Relaxed point defects in Cu2CdHfS4 (I-4)

Each is one defect in a periodic cell, named by the atoms that it adds and removes. Nearby atoms may have rearranged, and its site needn't be the most stable one. Unless it was free, the lattice is the bulk crystal's, which may come from another functional.

P in place of one S atom (Cd6Cu12Hf6PS23, charge -1), loosely relaxed in r2SCAN:
48
Lattice="2.752 -8.256 -5.5586 2.752 8.256 -5.5586 8.256 -2.752 5.5586" pbc="T T T"
Cu 5.531 2.691 -8.361
Cu 5.491 -2.769 -8.344
S 4.125 -4.039 -6.973
S 6.928 -1.529 -6.998
S 4.027 1.529 -6.973
Cu 2.789 -2.795 -5.571
Cu 8.259 -2.727 -5.571
Cd 5.51 0.006 -5.598
Cu 2.778 -8.233 -5.538
Cd 5.462 -5.65 -5.388
S 12.49 -4.098 -4.135
S 7.034 -4.039 -4.128
S 4.002 -1.431 -4.13
S 9.519 -1.425 -4.129
S 7.005 1.445 -4.135
S 3.993 4.078 -4.148
P 3.946 -7.032 -4.049
Hf 5.542 -8.267 -2.751
Cu 8.272 -5.485 -2.79
Hf 5.511 -2.754 -2.793
Hf 11.031 -2.743 -2.793
Cu 2.764 0.008 -2.782
Cu 8.264 0.011 -2.797
Hf 5.507 2.775 -2.802
S 1.288 -1.232 -1.48
S 6.843 -1.248 -1.463
S 4.211 1.277 -1.474
S 9.686 -9.77 -1.448
S 6.844 -6.685 -1.408
S 9.735 -4.256 -1.44
S 4.164 -4.217 -1.45
S 9.68 1.262 -1.444
S 6.822 4.271 -1.447
Cu 5.508 -0.003 -0.052
Cd 8.284 -8.22 -0.008
Cu 5.459 -5.47 -0.016
Cd 8.267 -2.759 -0.012
Cd 2.727 -2.702 -0.017
Cu 10.966 0.012 0.012
Cd 8.219 2.741 0.003
S 6.741 -4.185 1.42
S 4.292 -1.326 1.389
S 9.748 -1.311 1.446
S 6.735 1.29 1.439
S 9.771 -6.797 1.463
Hf 8.238 -5.498 2.763
Cu 5.503 -2.75 2.76
Hf 8.26 0.005 2.804

P in place of one S atom (Cd6Cu12Hf6PS23, charge +1), loosely relaxed in r2SCAN:
48
Lattice="2.752 -8.256 -5.5586 2.752 8.256 -5.5586 8.256 -2.752 5.5586" pbc="T T T"
Cu 5.396 -2.839 -8.317
Cu 5.077 3.202 -7.978
Hf 8.652 -0.753 -7.777
S 3.945 1.564 -6.963
S 4.128 -4.124 -6.883
S 6.607 -1.536 -6.825
Cu 2.837 -2.725 -5.624
Cu 8.313 2.661 -5.575
Cu 8.06 -2.635 -5.47
Cd 11.09 -0.055 -5.425
Cd 5.393 0.177 -5.425
Cu 3.022 8.021 -5.45
Cd 5.441 -5.749 -5.32
P 4.795 -7.909 -4.183
S 3.953 4.17 -4.208
S 7.033 -4.147 -4.093
S 12.502 -4.038 -4.099
S 3.969 -1.442 -4.097
S 9.448 -1.431 -4.064
S 6.996 1.554 -4.08
Hf 5.518 -2.776 -2.831
Cu 8.202 0.046 -2.773
Cu 2.791 0.093 -2.83
Hf 10.911 2.757 -2.848
Hf 5.512 2.979 -2.834
Cu 8.224 -5.609 -2.721
Hf 10.969 -2.766 -2.748
S 1.305 -1.269 -1.645
S 4.229 1.426 -1.578
S 6.771 4.718 -1.582
S 4.283 -4.41 -1.539
S 6.794 -1.256 -1.475
S 6.841 -6.95 -1.382
S 9.679 -4.301 -1.432
S 9.526 1.377 -1.421
S 9.901 -9.745 -1.265
Cd 2.717 -2.876 -0.273
Cu 5.563 0.169 -0.2
Cd 8.317 -2.68 -0.04
Cu 10.868 0.144 -0.035
Cd 8.12 2.953 0.01
S 3.825 -0.89 0.945
S 6.74 -4.13 1.319
S 9.761 -6.72 1.393
S 9.755 -1.242 1.436
S 6.725 1.329 1.404
Hf 8.265 0.047 2.796
Cu 6.015 -2.967 3.073

P in place of one S atom (Cd6Cu12Hf6PS23, charge +3), loosely relaxed in r2SCAN:
48
Lattice="2.752 -8.256 -5.5586 2.752 8.256 -5.5586 8.256 -2.752 5.5586" pbc="T T T"
Cu 5.636 0.13 -10.808
P 6.867 0.462 -8.874
Cu 5.201 -2.842 -8.509
Cu 5.678 2.385 -8.381
Hf 8.91 -0.775 -7.841
S 6.473 -1.122 -7.498
S 3.929 1.54 -7.058
S 3.928 -3.947 -6.981
Cd 5.721 -5.256 -5.909
Cd 5.293 0.147 -5.438
Cu 8.486 -3.023 -5.206
S 12.305 -3.957 -4.177
S 9.406 -1.289 -4.169
S 6.984 1.53 -4.198
S 3.913 4.147 -4.206
S 7.003 -4.229 -4.062
S 3.963 -1.467 -4.084
Hf 5.483 2.883 -2.899
Hf 5.509 -2.805 -2.8
Hf 10.793 -2.724 -2.766
Cu 2.679 -0.028 -2.794
Cu 8.177 0.125 -2.808
Cu 8.335 -5.677 -2.743
S 4.237 1.286 -1.591
S 6.635 4.668 -1.617
S 4.269 -4.43 -1.508
S 6.827 -1.251 -1.535
S 9.617 1.401 -1.496
S 6.896 -6.905 -1.427
S 9.624 -4.314 -1.392
S 9.797 -9.752 -1.301
S 1.348 -1.117 -1.268
Cu 5.571 0.089 -0.155
Cd 8.11 2.955 -0.177
Cd 2.847 -2.821 -0.094
Cu 10.894 0.103 -0.09
Cu 5.661 -5.53 -0.02
Cd 8.231 -2.696 -0.009
Cu 10.905 -5.504 0.1
Cd 8.433 -8.143 0.167
S 4.451 -1.35 1.226
S 6.781 1.359 1.302
S 9.76 -1.261 1.424
S 6.819 -4.209 1.462
S 9.93 -6.868 1.678
Cu 5.712 -2.587 2.71
Hf 8.204 0.018 2.727
Hf 8.362 -5.416 2.86

P in place of one S atom (Cd6Cu12Hf6PS23, atomic moments summing to 0.8 μB), loosely relaxed in r2SCAN:
48
Lattice="2.752 -8.256 -5.5586 2.752 8.256 -5.5586 8.256 -2.752 5.5586" pbc="T T T"
Cu 5.514 -2.796 -8.341
Hf 8.322 -0.058 -8.31
S 4.126 -4.047 -6.98
S 6.949 -1.555 -6.999
S 4.04 1.49 -7.006
Cu 2.804 -2.783 -5.583
Cu 8.283 -2.768 -5.58
Cd 5.522 -0.019 -5.599
Cu 8.233 2.758 -5.553
Cu 13.711 -2.739 -5.532
Cd 5.461 -5.651 -5.417
S 4.011 4.068 -4.159
S 7.04 -4.068 -4.147
S 12.51 -4.107 -4.115
S 4.004 -1.436 -4.128
S 9.514 -1.439 -4.143
S 7.012 1.422 -4.133
P 3.924 -7.022 -4.049
Cu 2.734 -5.538 -2.834
Cu 8.261 -5.505 -2.785
Hf 5.53 -2.766 -2.819
Hf 11 -2.767 -2.798
Cu 2.786 0.019 -2.782
Cu 8.262 -0.022 -2.795
Hf 5.521 2.764 -2.803
S 9.689 -9.73 -1.457
S 4.191 -4.277 -1.492
S 6.83 -1.262 -1.46
S 9.71 1.243 -1.475
S 4.224 1.275 -1.462
S 6.855 4.255 -1.461
S 6.826 -6.719 -1.431
S 9.722 -4.277 -1.442
S 1.323 -1.198 -1.433
Cd 8.269 -8.213 0.006
Cd 2.777 -2.744 -0.031
Cd 8.283 -2.749 -0.019
Cu 5.547 0.029 -0.038
Cu 11.005 0 -0.013
Cd 8.256 2.72 -0.025
S 6.752 -4.181 1.416
S 4.316 -1.32 1.378
S 9.777 -1.309 1.43
S 6.765 1.309 1.444
S 9.76 -6.76 1.451
Hf 8.253 -5.461 2.786
Cu 5.514 -2.74 2.756
Hf 8.29 0.011 2.779

P in place of one S atom (Cd6Cu12Hf6PS23, charge +2, atomic moments summing to 0.7 μB), loosely relaxed in r2SCAN:
48
Lattice="2.752 -8.256 -5.5586 2.752 8.256 -5.5586 8.256 -2.752 5.5586" pbc="T T T"
Cu 5.67 0.077 -10.819
P 6.874 0.489 -8.914
Cu 5.223 -2.826 -8.507
Cu 5.701 2.378 -8.337
Hf 8.885 -0.709 -7.843
S 6.479 -1.12 -7.482
S 3.94 -3.931 -6.979
S 3.92 1.532 -7.049
Cd 5.678 -5.274 -5.872
Cd 5.325 0.13 -5.469
Cu 8.486 -3.037 -5.202
S 12.305 -3.986 -4.211
S 9.407 -1.297 -4.171
S 6.972 1.546 -4.195
S 3.908 4.13 -4.211
S 6.989 -4.225 -4.054
S 3.973 -1.455 -4.09
Hf 5.464 2.882 -2.891
Hf 5.498 -2.789 -2.787
Hf 10.821 -2.731 -2.787
Cu 2.676 -0.025 -2.795
Cu 8.176 0.13 -2.82
Cu 8.357 -5.657 -2.745
S 4.21 1.295 -1.574
S 6.632 4.661 -1.619
S 4.265 -4.391 -1.478
S 6.829 -1.238 -1.537
S 9.606 1.383 -1.487
S 6.936 -6.882 -1.401
S 9.637 -4.288 -1.389
S 9.835 -9.749 -1.314
S 1.338 -1.178 -1.316
Cu 5.556 0.09 -0.163
Cd 8.09 2.941 -0.192
Cd 2.835 -2.81 -0.068
Cu 10.883 0.083 -0.084
Cu 5.658 -5.526 -0.02
Cd 8.22 -2.694 -0.005
Cd 8.452 -8.176 0.148
Cu 10.897 -5.502 0.111
S 4.441 -1.331 1.238
S 6.775 1.347 1.304
S 9.758 -1.27 1.43
S 6.811 -4.197 1.469
S 9.929 -6.889 1.661
Cu 5.708 -2.553 2.721
Hf 8.226 0.032 2.729
Hf 8.343 -5.456 2.835
